Relaxed structures from a DFT study of interstitial H near the interface of Al2O3 on As-terminated In0.5Ga0.5As(001)

They can include metastable forms and reference structures, such as a clean host or a free molecule. Learned potentials proposed many of the starting structures, and made any amorphous part.

A periodic cell (Al58As56Ga24H5In24O81, charge +1), relaxed in HSE06:
248
Lattice="11.849 0 0 0 11.7451 0 -0.5169 -0.4714 31.2563" pbc="T T T"
As 7.951 2.075 0.229
As 4.148 4.713 0.191
H 0.209 11.738 0.16
As 1.272 1.058 0.34
As 8.103 7.733 0.266
As 10.615 4.831 0.38
H 5.25 5.74 0.398
As 0.641 6.48 0.468
As 3.466 9.333 0.627
As 9.572 9.679 0.651
In 5.786 8.693 1.571
Ga 8.467 -0.012 1.723
In 11.651 2.859 1.74
In 5.734 2.954 1.671
Ga 2.793 11.409 1.737
Ga 2.613 5.717 1.875
Ga 8.987 5.937 1.866
In 11.676 8.572 1.88
As 4.161 1.322 3.055
As 10.042 1.32 3.139
As 7.381 4.413 3.119
As 4.177 7.177 3.177
As 7.236 10.162 3.211
As 1.432 4.143 3.325
As 1.367 10.119 3.298
As 10.136 7.27 3.52
Ga 8.678 2.833 4.602
Ga 2.844 2.719 4.71
In 5.711 5.718 4.705
Ga 2.808 8.632 4.681
In 11.595 11.604 4.711
In 5.68 11.652 4.687
In 11.722 5.657 4.816
Ga 8.651 8.745 4.777
As 1.415 1.292 6.147
As 7.326 1.364 6.106
As 4.175 4.203 6.175
As 10.028 4.224 6.17
As 1.454 7.198 6.187
As 7.278 7.227 6.169
As 4.123 10.146 6.15
As 10.037 10.168 6.219
Ga 8.674 -0.091 7.63
In 11.671 2.777 7.626
Ga 2.795 5.702 7.622
Ga 8.669 5.75 7.618
In 11.665 8.657 7.65
Ga 2.762 11.581 7.649
In 5.763 2.772 7.674
In 5.714 8.699 7.664
As 4.147 1.299 9.114
As 10.066 1.327 9.089
As 1.404 4.27 9.081
As 7.323 4.293 9.112
As 4.135 7.174 9.084
As 10.042 7.197 9.098
As 1.403 10.128 9.12
As 7.326 10.181 9.099
Ga 2.778 2.804 10.547
Ga 8.72 2.819 10.539
In 5.753 -0.136 10.627
In 11.653 -0.135 10.577
In 5.7 5.736 10.6
In 11.623 5.704 10.566
Ga 2.767 8.616 10.563
Ga 8.689 8.706 10.574
As 1.381 1.385 12.005
As 7.361 1.406 12.033
As 1.358 7.169 12.02
As 7.297 7.229 12.022
As 4.182 10.046 12.007
As 4.126 4.239 12.07
As 10.077 4.207 12.061
As 10.076 10.159 12.058
Ga 2.792 -0.155 13.316
Ga 8.653 5.712 13.416
Ga 8.758 -0.02 13.496
Ga 2.673 5.672 13.5
In -0.189 8.655 13.527
In -0.169 2.791 13.617
In 5.792 2.84 13.573
In 5.747 8.639 13.618
As 4.136 1.251 14.803
As 1.426 10.251 14.829
As 9.969 7.141 14.882
As 7.401 10.273 14.903
As 4.009 7.116 14.953
As 7.311 4.421 15.066
As 10.129 1.34 15.154
As 1.38 4.253 15.152
Ga 8.781 8.784 16.318
Ga 2.846 8.863 16.292
In 5.619 -0.197 16.38
Ga 2.774 2.53 16.42
Ga 8.702 2.934 16.474
In 11.523 5.793 16.493
In -0.083 -0.227 16.621
In 5.516 5.719 16.592
As 0.738 7.986 17.501
As 6.573 7.978 17.512
H 8.429 0.323 17.729
As 2.133 0.576 17.791
As 7.322 1.36 17.763
As 4.57 3.501 17.767
As 10.64 9.476 17.92
As 4.677 9.605 17.872
As 9.992 4.506 18.245
H 1.061 7.693 18.952
Al 3.012 3.96 19.445
O 9.599 -0.234 19.743
O 1.412 4.667 19.756
O 6.883 5.907 19.829
Al -0.161 3.746 19.864
Al 6.918 7.852 19.907
O 0 1.96 19.969
Al 8.637 5.72 19.969
Al 1.574 1.052 20.087
Al 7.472 1.745 20.187
O 6.94 9.622 20.192
O 4.518 0.363 20.316
O 8.777 7.492 20.397
Al 10.404 1.052 20.5
O 9.139 2.337 20.522
Al 8.328 10.678 20.517
O 3.826 5.172 20.562
Al 5.623 10.829 20.613
Al 4.513 1.976 20.749
O 2.75 2.51 20.68
O 6.11 2.802 20.706
O 7.122 0.172 20.946
Al 5.48 5.756 20.877
Al 2.136 5.848 21.044
O 5.456 7.52 21.091
O 1.136 -0.119 21.288
O 2.636 7.527 21.412
O 11.156 3.865 21.592
O 8.753 4.963 21.596
O 0.396 6.389 21.602
Al 9.838 8.256 21.657
O -0.31 8.89 21.851
O 9.134 9.883 21.878
Al 9.344 3.328 22.01
Al 4.145 8.327 22.005
O 4.731 10.046 22.012
O 10.506 0.737 22.28
O 6.252 5.134 22.405
Al 1.081 7.852 22.391
Al 0.644 10.4 22.367
O 4.432 2.657 22.497
Al 6.192 3.333 22.456
O 1.998 4.765 22.498
O 7.804 2.556 22.645
Al 0.201 4.986 22.627
Al 2.72 3.19 22.691
Al 7.936 5.897 22.909
O 9.269 7.176 22.982
O 1.923 9.398 23.039
Al 9.739 10.86 23.217
Al 11.428 1.85 23.318
O 1.253 2.428 23.29
Al 4.792 10.984 23.573
O 10.112 2.997 23.667
O 4.106 7.733 23.715
O 5.898 0.749 23.759
O 11.412 10.73 23.827
O 8.473 0.024 24.016
Al 7.48 1.485 24.01
O 3.542 0.521 24.116
O 1.242 7.29 24.09
O 7.089 7.034 24.249
O 6.129 3.161 24.312
O -0.396 5.171 24.315
Al 4.643 1.952 24.417
O 8.332 4.858 24.372
O 6.123 10.004 24.365
Al 2.584 8.563 24.55
O 9.042 9.438 24.524
O 3.23 3.298 24.6
Al 8.803 7.717 24.619
Al 5.39 7.189 24.78
Al 9.969 4.288 24.882
O 3.756 9.975 24.852
Al 7.704 10.448 24.945
O -0.008 1.408 24.997
Al 6.685 4.66 25.077
Al 1.549 2.401 25.181
O 5.107 5.485 25.252
Al 0.827 6.075 25.322
Al -0.119 -0.271 25.391
Al 3.026 -0.287 25.668
O 7.912 1.676 25.8
Al 3.601 4.615 25.784
O 2.487 5.909 25.942
O 9.578 6.99 25.958
Al 5.314 9.851 25.981
O 1.352 10.77 25.991
O 4.951 1.988 26.25
O 1.005 3.699 26.215
O 2.468 1.314 26.277
O 5.324 8.095 26.313
O 2.223 8.439 26.308
O 9.875 3.46 26.438
O 10.343 0.058 26.484
Al 9.535 1.677 26.591
O 7.105 10.256 26.586
Al 6.568 2.361 26.729
O 6.83 4.122 26.73
O 0.308 6.7 26.918
O 4.421 11.12 26.869
Al 10.599 7.553 27.232
O 11.157 9.254 27.268
Al 1.141 9.537 27.335
O 3.516 3.865 27.438
Al 3.529 2.051 27.503
Al 2.168 6.985 27.462
Al 1.125 3.671 27.95
Al 5.221 7.626 28.044
Al 10.619 10.825 27.974
Al 7.687 10.031 28.247
Al 9.704 3.719 28.283
Al 6.769 4.855 28.33
O 3.847 6.54 28.253
O 9.383 1.944 28.362
O 6.901 2.044 28.401
O 6.601 6.589 28.424
O 8.397 8.483 28.395
O 0.426 11.13 28.466
O 1.857 2.14 28.601
Al 4.766 11.233 28.623
O 11.368 4.115 28.659
O 8.475 4.92 28.749
O 1.702 5.295 28.692
O 1.794 8.452 28.654
O 9.05 11.126 28.71
O 10.343 6.77 28.823
O 4.72 9.169 28.778
O 4.454 1.348 28.888
Al 3.632 4.897 28.957
O 6.553 11.196 28.996
Al 8.442 6.868 29.083
Al 7.997 0.824 29.175
O 5.434 4.11 29.202
O 2.986 11.047 29.169
Al 1.59 0.47 29.269
Al -0.067 5.75 29.295
Al 3.08 9.284 29.571
Al 5.676 2.366 29.672
H 9.456 9.424 30.472

A periodic cell (Al58As56Ga24H5In24O81, net moment 1 μB), relaxed in HSE06:
248
Lattice="11.849 0 0 0 11.7451 0 -0.5169 -0.4714 31.2563" pbc="T T T"
As 7.929 2.266 0.161
As 4.172 4.739 0.206
As 8.024 7.393 0.214
As 1.421 1.166 0.389
As 10.697 4.837 0.405
H 5.303 5.746 0.352
As 9.403 9.416 0.407
As 0.688 6.534 0.512
As 3.558 9.329 0.635
H 10.061 0.081 0.668
In 5.938 8.721 1.504
Ga 8.833 0.346 1.659
In 5.744 2.945 1.669
Ga 2.8 11.384 1.726
In 11.759 2.905 1.785
In 11.495 8.614 1.819
Ga 2.689 5.814 1.878
Ga 8.985 5.816 1.889
As 7.494 10.309 3.007
As 4.183 1.316 3.062
As 7.378 4.38 3.182
As 4.261 7.275 3.173
As 1.311 10.102 3.235
As 10.136 1.569 3.347
As 1.535 4.223 3.347
As 10.117 7.225 3.518
Ga 2.827 8.694 4.642
In 5.835 11.645 4.565
Ga 2.908 2.75 4.715
In 5.748 5.786 4.708
Ga 8.703 8.816 4.703
In 11.658 11.658 4.708
Ga 8.71 2.955 4.758
In -0.079 5.702 4.814
As 7.354 1.381 6.13
As 7.33 7.308 6.149
As 4.198 10.214 6.08
As 1.471 1.337 6.159
As 4.225 4.252 6.184
As 1.502 7.251 6.181
As 10.084 10.21 6.201
As 10.087 4.339 6.263
Ga 2.843 -0.116 7.619
Ga 8.715 -0.066 7.627
In 11.716 2.811 7.638
Ga 2.832 5.745 7.615
Ga 8.71 5.859 7.646
In 5.738 8.748 7.628
In 11.706 8.708 7.633
In 5.799 2.809 7.676
As 4.188 1.344 9.128
As 10.102 1.358 9.093
As 1.445 4.311 9.09
As 7.365 4.345 9.107
As 4.175 7.221 9.076
As 10.09 7.277 9.129
As 1.464 10.174 9.097
As 7.354 10.211 9.097
Ga 8.753 2.861 10.53
Ga 2.803 8.656 10.55
In -0.148 -0.105 10.561
In 5.794 -0.099 10.623
Ga 2.812 2.844 10.552
In 11.657 5.742 10.563
In 5.733 5.774 10.589
Ga 8.719 8.761 10.586
As 1.412 1.419 12.008
As 7.396 1.444 12.034
As 1.393 7.208 12.017
As 7.328 7.263 12.024
As 4.216 10.084 12.005
As 10.107 4.246 12.061
As 4.159 4.281 12.075
As 10.116 10.208 12.065
Ga 2.821 -0.126 13.313
Ga 8.678 5.743 13.417
Ga 8.79 0.018 13.498
Ga 2.698 5.708 13.497
In -0.162 8.683 13.523
In -0.146 2.821 13.613
In 5.818 2.871 13.569
In 5.774 8.67 13.612
As 4.162 1.278 14.803
As 1.454 10.277 14.828
As 9.996 7.169 14.886
As 7.431 10.301 14.901
As 4.034 7.15 14.953
As 7.334 4.448 15.069
As 10.153 1.374 15.16
As 1.402 4.283 15.15
Ga 8.807 8.813 16.321
Ga 2.868 8.888 16.294
In 5.645 -0.174 16.375
Ga 2.794 2.557 16.415
Ga 8.718 2.96 16.48
In 11.542 5.812 16.497
In -0.063 -0.204 16.612
In 5.531 5.741 16.587
As 0.762 8.007 17.502
As 6.595 7.996 17.513
H 8.445 0.348 17.733
As 2.147 0.601 17.788
As 7.335 1.383 17.764
As 4.582 3.527 17.765
As 10.668 9.5 17.924
As 4.705 9.628 17.873
As 10 4.517 18.243
H 1.088 7.719 18.952
Al 3.006 3.945 19.442
O 9.586 -0.251 19.75
O 1.405 4.652 19.751
O 6.876 5.897 19.824
Al -0.168 3.733 19.862
Al 6.912 7.839 19.908
O -0.012 1.945 19.969
Al 8.631 5.709 19.97
Al 1.565 1.042 20.086
Al 7.462 1.736 20.194
O 6.933 9.604 20.209
O 4.498 0.344 20.325
O 8.773 7.479 20.396
Al 10.395 1.033 20.507
O 9.133 2.323 20.522
Al 8.317 10.665 20.529
O 3.815 5.158 20.564
Al 5.607 10.809 20.61
O 2.739 2.495 20.669
O 6.089 2.783 20.706
Al 4.494 1.954 20.765
O 7.106 0.16 20.939
Al 5.471 5.74 20.872
Al 2.124 5.832 21.042
O 5.444 7.504 21.084
O 1.125 -0.138 21.28
O 2.625 7.513 21.403
O 11.14 3.861 21.582
O 8.737 4.95 21.595
O 0.384 6.379 21.593
Al 9.83 8.238 21.66
O -0.321 8.877 21.85
O 9.123 9.863 21.884
Al 9.333 3.316 22.009
Al 4.134 8.308 22.004
O 4.721 10.024 22.013
O 10.498 0.713 22.283
O 6.239 5.116 22.398
Al 1.073 7.841 22.385
Al 0.631 10.389 22.371
O 4.409 2.643 22.498
Al 6.175 3.315 22.455
O 1.979 4.75 22.494
O 7.79 2.536 22.635
Al 0.182 4.978 22.622
Al 2.701 3.181 22.712
Al 7.921 5.881 22.914
O 9.26 7.159 22.984
O 1.911 9.385 23.037
Al 9.723 10.821 23.237
Al 11.409 1.824 23.328
O 1.231 2.408 23.291
Al 4.777 10.962 23.578
O 5.877 0.732 23.737
O 10.1 2.98 23.659
O 4.093 7.71 23.708
O 11.4 10.707 23.837
O 8.454 -0.002 24.012
Al 7.461 1.46 23.999
O 3.524 0.496 24.114
O 1.232 7.272 24.077
O 7.076 7.023 24.236
O 6.113 3.136 24.3
O 11.433 5.155 24.306
Al 4.622 1.929 24.414
O 8.314 4.836 24.371
O 6.111 9.999 24.379
O 9.028 9.421 24.53
O 3.209 3.282 24.595
Al 8.791 7.698 24.624
Al 2.57 8.542 24.556
Al 5.376 7.163 24.773
Al 9.955 4.264 24.887
O 3.74 9.953 24.853
O -0.028 1.377 25.001
Al 7.691 10.432 24.971
Al 6.669 4.623 25.081
Al 1.524 2.38 25.187
O 5.095 5.458 25.244
Al 0.81 6.061 25.312
Al -0.139 -0.299 25.41
Al 3.009 -0.309 25.673
O 7.888 1.639 25.787
Al 3.583 4.596 25.788
O 2.47 5.888 25.929
O 9.57 6.963 25.951
Al 5.3 9.829 25.994
O 1.335 10.749 26.009
O 4.922 1.967 26.238
O 0.974 3.68 26.208
O 2.451 1.295 26.267
O 5.299 8.071 26.295
O 2.203 8.419 26.311
O 9.857 3.416 26.43
O 10.32 0.021 26.497
Al 9.503 1.636 26.599
O 7.088 10.23 26.607
Al 6.543 2.316 26.722
O 6.811 4.071 26.719
O 0.293 6.693 26.89
O 4.408 11.107 26.867
Al 10.583 7.517 27.243
O 11.137 9.227 27.292
O 3.478 3.842 27.432
Al 1.121 9.512 27.352
Al 3.5 2.029 27.509
Al 2.132 6.956 27.468
Al 1.104 3.652 27.946
Al 5.196 7.587 28.023
Al 10.593 10.796 28.008
O 3.815 6.511 28.241
Al 9.687 3.673 28.281
Al 6.745 4.812 28.316
O 6.572 6.539 28.349
Al 7.663 9.98 28.282
O 9.357 1.904 28.362
O 6.869 1.983 28.379
O 8.352 8.414 28.364
O 0.399 11.114 28.495
O 1.835 2.114 28.584
Al 4.746 11.214 28.628
O 11.348 4.067 28.665
O 8.454 4.867 28.718
O 1.667 5.272 28.693
O 1.777 8.427 28.661
O 9.018 11.087 28.728
O 10.326 6.706 28.817
O 4.702 9.135 28.751
O 4.431 1.328 28.89
Al 3.608 4.875 28.962
O 6.524 11.155 29.023
Al 8.412 6.799 29.069
Al 7.959 0.784 29.203
O 5.396 4.079 29.166
O 2.965 11.016 29.156
Al 1.575 0.452 29.292
Al -0.107 5.686 29.37
Al 3.072 9.254 29.571
Al 5.664 2.355 29.665
H 9.691 8.776 30.38

A periodic cell (Al58As56Ga24H5In24O81, charge -1), relaxed in HSE06:
248
Lattice="11.849 0 0 0 11.7451 0 -0.5169 -0.4714 31.2563" pbc="T T T"
As 7.928 2.139 0.221
As 4.16 4.715 0.222
As 10.425 10.549 0.169
As 7.915 7.397 0.25
As 2.005 1.655 0.365
As 10.696 4.843 0.405
H 5.243 5.791 0.353
As 0.662 6.561 0.524
H 11.493 11.603 0.457
As 3.494 9.392 0.642
H 8.804 8.528 0.723
In 5.814 8.676 1.531
In 0.014 2.806 1.608
Ga 8.854 -0.026 1.687
In 5.731 2.914 1.668
In 11.592 8.803 1.747
Ga 2.778 11.521 1.665
Ga 2.636 5.745 1.893
Ga 8.965 5.809 1.871
As 4.227 1.314 3.13
As 7.39 10.189 3.07
As 10.167 1.466 3.165
As 7.391 4.355 3.164
As 4.218 7.216 3.184
As 1.456 4.18 3.347
As 1.424 10.152 3.262
As 10.149 7.334 3.378
Ga 8.765 2.88 4.633
In 5.853 11.661 4.614
Ga 2.913 2.768 4.699
In 5.767 5.759 4.69
In 11.754 5.775 4.728
Ga 2.868 8.707 4.654
Ga 8.707 8.78 4.695
In 11.681 11.656 4.663
As 1.479 1.336 6.148
As 7.422 1.38 6.121
As 7.347 7.274 6.148
As 4.233 10.201 6.117
As 4.231 4.254 6.185
As 10.104 4.327 6.162
As 1.506 7.256 6.163
As 10.098 10.207 6.171
Ga 8.755 -0.075 7.616
In -0.123 2.833 7.586
In 5.826 2.8 7.64
Ga 2.836 5.75 7.597
Ga 8.727 5.807 7.605
In 5.773 8.73 7.634
In 11.715 8.708 7.608
Ga 2.845 11.621 7.608
As 4.207 1.34 9.108
As 10.132 1.372 9.075
As 1.454 4.308 9.076
As 7.38 4.327 9.099
As 4.186 7.214 9.073
As 10.1 7.253 9.096
As 1.468 10.167 9.095
As 7.386 10.205 9.095
In -0.134 -0.099 10.548
Ga 2.826 2.838 10.53
Ga 8.769 2.848 10.521
In 11.667 5.738 10.545
Ga 2.814 8.653 10.54
In 5.807 -0.106 10.603
In 5.746 5.762 10.573
Ga 8.74 8.74 10.566
As 1.429 1.416 12.003
As 7.407 1.434 12.029
As 1.403 7.2 12.011
As 7.341 7.253 12.015
As 4.228 10.082 11.998
As 10.119 4.241 12.056
As 4.17 4.273 12.067
As 10.131 10.2 12.051
Ga 2.834 -0.129 13.308
Ga 8.688 5.734 13.411
Ga 8.801 0.005 13.488
Ga 2.708 5.699 13.489
In -0.151 8.679 13.512
In -0.135 2.816 13.605
In 5.826 2.862 13.56
In 5.786 8.664 13.597
As 4.171 1.273 14.807
As 1.464 10.273 14.824
As 4.045 7.145 14.945
As 10.006 7.164 14.882
As 7.441 10.292 14.899
As 7.341 4.441 15.066
As 10.161 1.369 15.156
As 1.411 4.275 15.151
Ga 8.816 8.804 16.32
Ga 2.879 8.883 16.286
In 5.657 -0.181 16.373
Ga 2.8 2.549 16.421
Ga 8.724 2.954 16.48
In 11.547 5.805 16.496
In -0.055 -0.21 16.607
In 5.539 5.738 16.583
As 0.771 8.001 17.498
As 6.604 7.992 17.519
H 8.451 0.347 17.744
As 2.146 0.594 17.798
As 7.34 1.381 17.771
As 4.581 3.532 17.772
As 10.677 9.494 17.923
As 4.711 9.623 17.871
As 9.999 4.519 18.25
H 1.097 7.714 18.95
Al 3.004 3.947 19.45
O 9.585 -0.254 19.76
O 1.401 4.655 19.754
O 6.874 5.899 19.834
Al -0.169 3.731 19.871
Al 6.909 7.84 19.919
O -0.013 1.942 19.979
Al 8.63 5.711 19.986
Al 1.564 1.036 20.1
Al 7.46 1.736 20.204
O 6.932 9.605 20.22
O 4.502 0.345 20.327
O 8.77 7.482 20.414
Al 10.392 1.031 20.518
O 9.131 2.323 20.527
Al 8.317 10.665 20.546
O 3.81 5.164 20.57
Al 5.607 10.81 20.625
O 2.739 2.494 20.663
O 6.088 2.784 20.71
Al 4.492 1.955 20.771
O 7.104 0.16 20.948
Al 5.468 5.741 20.881
Al 2.115 5.84 21.046
O 5.437 7.506 21.09
O 1.127 -0.145 21.298
O 2.615 7.518 21.415
O 11.132 3.867 21.585
O 8.734 4.952 21.609
O 0.374 6.386 21.596
Al 9.826 8.24 21.683
O -0.33 8.879 21.88
O 9.12 9.866 21.902
Al 9.329 3.314 22.016
Al 4.127 8.306 22.018
O 4.713 10.024 22.018
O 10.498 0.713 22.289
O 6.237 5.116 22.403
Al 1.064 7.835 22.415
Al 0.623 10.392 22.402
O 4.407 2.65 22.497
Al 6.174 3.315 22.462
O 1.969 4.757 22.494
O 7.787 2.531 22.64
Al 0.17 4.986 22.628
Al 2.704 3.197 22.728
Al 7.919 5.885 22.932
O 9.263 7.16 23.005
O 1.891 9.373 23.069
Al 11.408 1.82 23.337
O 1.228 2.421 23.287
Al 9.712 10.813 23.273
Al 4.769 10.959 23.588
O 5.874 0.733 23.747
O 10.092 2.973 23.66
O 4.089 7.705 23.716
O 11.395 10.727 23.866
O 8.444 0.005 24.03
Al 7.453 1.469 24.022
O 3.521 0.494 24.102
O 1.233 7.233 24.095
O 7.075 7.035 24.234
O 6.117 3.132 24.305
O 11.41 5.152 24.306
Al 4.616 1.926 24.426
O 8.312 4.837 24.386
O 6.099 9.995 24.381
O 9.015 9.432 24.536
O 3.213 3.306 24.589
Al 8.783 7.708 24.642
Al 2.556 8.526 24.585
Al 5.376 7.162 24.78
Al 9.949 4.244 24.897
O 3.727 9.95 24.855
O -0.022 1.401 25.01
Al 7.672 10.438 24.986
Al 6.673 4.612 25.1
Al 1.517 2.412 25.181
O 5.109 5.455 25.244
Al 0.828 5.992 25.338
Al -0.138 -0.272 25.447
Al 2.999 -0.301 25.671
O 7.873 1.637 25.817
Al 3.597 4.608 25.801
O 2.505 5.919 25.941
O 9.535 7.001 25.996
Al 5.278 9.823 26.002
O 1.335 10.771 26.029
O 2.455 1.323 26.226
O 4.911 1.983 26.241
O 0.983 3.764 26.167
O 5.284 8.062 26.3
O 2.184 8.439 26.334
O 9.848 3.412 26.445
O 10.336 0.044 26.532
O 7.056 10.202 26.611
Al 9.483 1.633 26.654
O 6.809 4.072 26.738
Al 6.525 2.317 26.75
O 0.291 6.673 26.889
O 4.401 11.124 26.854
Al 10.605 7.518 27.256
O 11.129 9.232 27.309
O 3.481 3.858 27.437
Al 1.114 9.551 27.397
Al 3.463 2.043 27.515
Al 2.126 6.971 27.486
Al 1.092 3.687 27.928
Al 5.189 7.59 28.037
Al 10.57 10.785 28.067
Al 9.675 3.699 28.311
Al 6.738 4.818 28.336
O 3.812 6.515 28.264
Al 7.609 10.01 28.3
O 9.335 1.945 28.404
O 6.845 2.003 28.407
O 6.569 6.547 28.361
O 1.797 2.128 28.503
O 8.304 8.47 28.507
O 0.389 11.117 28.514
O 11.341 4.099 28.646
Al 4.706 11.236 28.624
O 8.94 11.16 28.616
O 8.442 4.891 28.748
O 1.663 5.286 28.696
O 1.761 8.422 28.679
O 4.686 9.137 28.745
O 10.314 6.733 28.835
O 4.403 1.345 28.885
Al 3.599 4.877 28.985
O 6.47 11.174 29.032
Al 8.399 6.831 29.11
O 2.936 11.008 29.11
Al 7.928 0.807 29.219
O 5.393 4.086 29.191
Al 1.55 0.476 29.337
Al -0.121 5.7 29.396
Al 3.062 9.261 29.577
Al 5.636 2.351 29.702

A periodic cell (Al58As56Ga24H5In24O81, net moment 1 μB), relaxed in HSE06:
248
Lattice="11.849 0 0 0 11.7451 0 -0.5169 -0.4714 31.2563" pbc="T T T"
As 7.962 2.152 0.207
As 4.156 4.719 0.209
As 7.914 7.406 0.242
As 10.425 10.539 0.166
As 1.461 1.198 0.404
As 10.674 4.851 0.398
H 5.273 5.738 0.378
H 11.547 11.614 0.388
As 0.648 6.561 0.51
As 3.485 9.332 0.636
H 8.802 8.532 0.73
In 5.82 8.668 1.535
In 5.77 2.911 1.65
Ga 8.85 -0.007 1.665
In 11.585 8.789 1.75
In 11.75 2.911 1.763
Ga 2.811 11.397 1.765
Ga 2.641 5.784 1.871
Ga 8.946 5.819 1.869
As 7.392 10.197 3.049
As 4.196 1.326 3.072
As 10.13 1.437 3.214
As 7.383 4.357 3.168
As 4.223 7.214 3.193
As 1.396 10.1 3.316
As 1.497 4.214 3.355
As 10.134 7.332 3.378
In 5.822 11.644 4.584
Ga 2.899 2.75 4.712
Ga 8.729 2.874 4.662
In 5.754 5.747 4.706
In 11.735 5.776 4.739
Ga 2.867 8.674 4.692
Ga 8.692 8.779 4.697
In 11.672 11.642 4.703
As 7.376 1.366 6.112
As 7.335 7.272 6.145
As 4.224 10.198 6.114
As 1.471 1.332 6.158
As 4.221 4.235 6.186
As 10.09 4.319 6.162
As 1.493 7.235 6.18
As 10.078 10.192 6.181
Ga 8.728 -0.083 7.616
In 11.713 2.832 7.6
Ga 2.825 5.73 7.612
Ga 8.716 5.806 7.609
In 5.767 8.729 7.642
In 11.701 8.698 7.626
Ga 2.839 11.614 7.621
In 5.811 2.789 7.66
As 4.196 1.329 9.119
As 10.112 1.363 9.067
As 1.444 4.299 9.085
As 7.37 4.324 9.096
As 4.177 7.207 9.067
As 10.088 7.243 9.101
As 1.459 10.162 9.095
As 7.374 10.201 9.099
In -0.148 -0.103 10.549
Ga 2.816 2.83 10.543
Ga 8.759 2.844 10.522
Ga 2.806 8.645 10.543
In 5.799 -0.114 10.618
In 11.658 5.733 10.557
In 5.738 5.759 10.578
Ga 8.731 8.735 10.574
As 1.416 1.409 12.002
As 7.4 1.432 12.029
As 1.396 7.197 12.012
As 7.332 7.249 12.015
As 4.218 10.072 11.999
As 10.122 10.195 12.05
As 10.11 4.233 12.055
As 4.163 4.268 12.066
Ga 2.825 -0.135 13.309
Ga 8.682 5.73 13.412
Ga 8.794 0.003 13.491
Ga 2.703 5.696 13.491
In -0.157 8.677 13.517
In -0.142 2.811 13.609
In 5.822 2.86 13.565
In 5.779 8.658 13.605
As 4.165 1.27 14.802
As 1.457 10.271 14.826
As 4.038 7.139 14.947
As 10 7.162 14.878
As 7.434 10.29 14.896
As 1.405 4.273 15.148
As 7.337 4.439 15.066
As 10.155 1.364 15.155
Ga 8.81 8.802 16.317
Ga 2.872 8.879 16.287
In 5.65 -0.182 16.373
Ga 2.796 2.547 16.417
Ga 8.721 2.952 16.478
In 11.543 5.805 16.493
In -0.06 -0.211 16.612
In 5.535 5.735 16.587
As 0.764 8 17.497
As 6.599 7.99 17.515
H 8.449 0.343 17.738
As 2.146 0.595 17.794
As 7.339 1.377 17.766
As 4.581 3.525 17.768
As 10.669 9.492 17.92
As 4.705 9.62 17.868
As 10 4.518 18.246
H 1.09 7.712 18.948
Al 3.009 3.952 19.448
O 9.591 -0.25 19.756
O 1.407 4.658 19.755
O 6.877 5.903 19.832
Al -0.165 3.737 19.867
Al 6.912 7.845 19.915
O -0.009 1.948 19.976
Al 8.633 5.715 19.977
Al 1.568 1.044 20.095
Al 7.465 1.739 20.197
O 6.934 9.611 20.211
O 4.504 0.351 20.328
O 8.772 7.485 20.409
Al 10.398 1.035 20.513
O 9.135 2.326 20.527
Al 8.32 10.669 20.537
O 3.818 5.166 20.568
Al 5.612 10.817 20.622
O 2.744 2.501 20.673
O 6.095 2.789 20.712
Al 4.499 1.961 20.768
O 7.11 0.165 20.947
Al 5.473 5.747 20.881
Al 2.124 5.842 21.046
O 5.444 7.511 21.091
O 1.127 -0.132 21.293
O 2.623 7.522 21.41
O 11.142 3.868 21.586
O 8.742 4.955 21.602
O 0.384 6.386 21.599
Al 9.828 8.244 21.675
O -0.325 8.883 21.863
O 9.121 9.869 21.896
Al 9.337 3.319 22.013
Al 4.133 8.316 22.011
O 4.719 10.033 22.019
O 10.501 0.715 22.288
O 6.243 5.122 22.405
Al 1.07 7.845 22.396
Al 0.626 10.396 22.385
O 4.415 2.652 22.502
Al 6.181 3.321 22.462
O 1.983 4.762 22.498
O 7.795 2.541 22.644
Al 0.185 4.983 22.628
Al 2.707 3.193 22.713
Al 7.927 5.887 22.922
O 9.26 7.167 23
O 1.904 9.388 23.049
Al 11.418 1.826 23.328
O 1.236 2.425 23.288
Al 9.718 10.824 23.256
Al 4.775 10.971 23.585
O 5.879 0.741 23.749
O 10.105 2.98 23.661
O 4.09 7.719 23.714
O 11.396 10.716 23.853
O 8.451 0.005 24.027
Al 7.464 1.47 24.014
O 3.525 0.507 24.118
O 1.232 7.268 24.087
O 7.074 7.023 24.248
O 6.121 3.144 24.311
O 11.43 5.16 24.313
Al 4.624 1.938 24.422
O 8.323 4.843 24.379
O 6.103 10.003 24.381
O 9.018 9.43 24.538
O 3.213 3.295 24.599
Al 8.784 7.707 24.639
Al 2.565 8.548 24.565
Al 5.372 7.17 24.781
Al 9.959 4.256 24.89
O 3.734 9.963 24.857
O -0.01 1.389 24.998
Al 7.68 10.439 24.981
Al 6.674 4.639 25.084
Al 1.53 2.396 25.187
O 5.097 5.464 25.247
Al 0.818 6.051 25.324
Al -0.134 -0.282 25.424
Al 3.007 -0.296 25.678
O 7.891 1.648 25.805
Al 3.588 4.605 25.796
O 2.481 5.904 25.94
O 9.542 6.998 25.991
Al 5.286 9.833 25.999
O 1.339 10.762 26.016
O 4.924 1.981 26.245
O 0.985 3.707 26.206
O 2.454 1.312 26.27
O 5.286 8.075 26.303
O 2.196 8.431 26.318
O 9.859 3.426 26.44
O 10.346 0.047 26.518
Al 9.503 1.643 26.632
O 7.064 10.213 26.611
Al 6.543 2.337 26.726
O 6.816 4.093 26.726
O 0.293 6.689 26.901
O 4.398 11.117 26.873
Al 10.597 7.528 27.255
O 11.135 9.238 27.299
O 3.489 3.856 27.443
Al 1.118 9.532 27.364
Al 3.5 2.044 27.516
Al 2.138 6.971 27.475
Al 1.102 3.672 27.949
Al 5.196 7.602 28.035
Al 10.584 10.795 28.041
Al 9.685 3.706 28.291
Al 6.748 4.831 28.323
O 3.819 6.523 28.256
Al 7.63 10.015 28.291
O 9.354 1.947 28.389
O 6.864 2.014 28.386
O 6.579 6.56 28.363
O 8.329 8.475 28.498
O 0.404 11.123 28.496
O 1.827 2.13 28.585
Al 4.731 11.234 28.635
O 8.964 11.161 28.618
O 11.349 4.098 28.664
O 8.451 4.896 28.744
O 1.674 5.285 28.7
O 1.775 8.436 28.666
O 10.32 6.737 28.835
O 4.695 9.145 28.763
O 4.426 1.349 28.898
Al 3.61 4.886 28.975
O 6.496 11.181 29.034
Al 8.406 6.835 29.1
Al 7.953 0.818 29.193
O 5.41 4.096 29.191
O 2.962 11.03 29.168
Al 1.571 0.466 29.296
Al -0.102 5.714 29.369
Al 3.067 9.265 29.578
Al 5.668 2.362 29.682
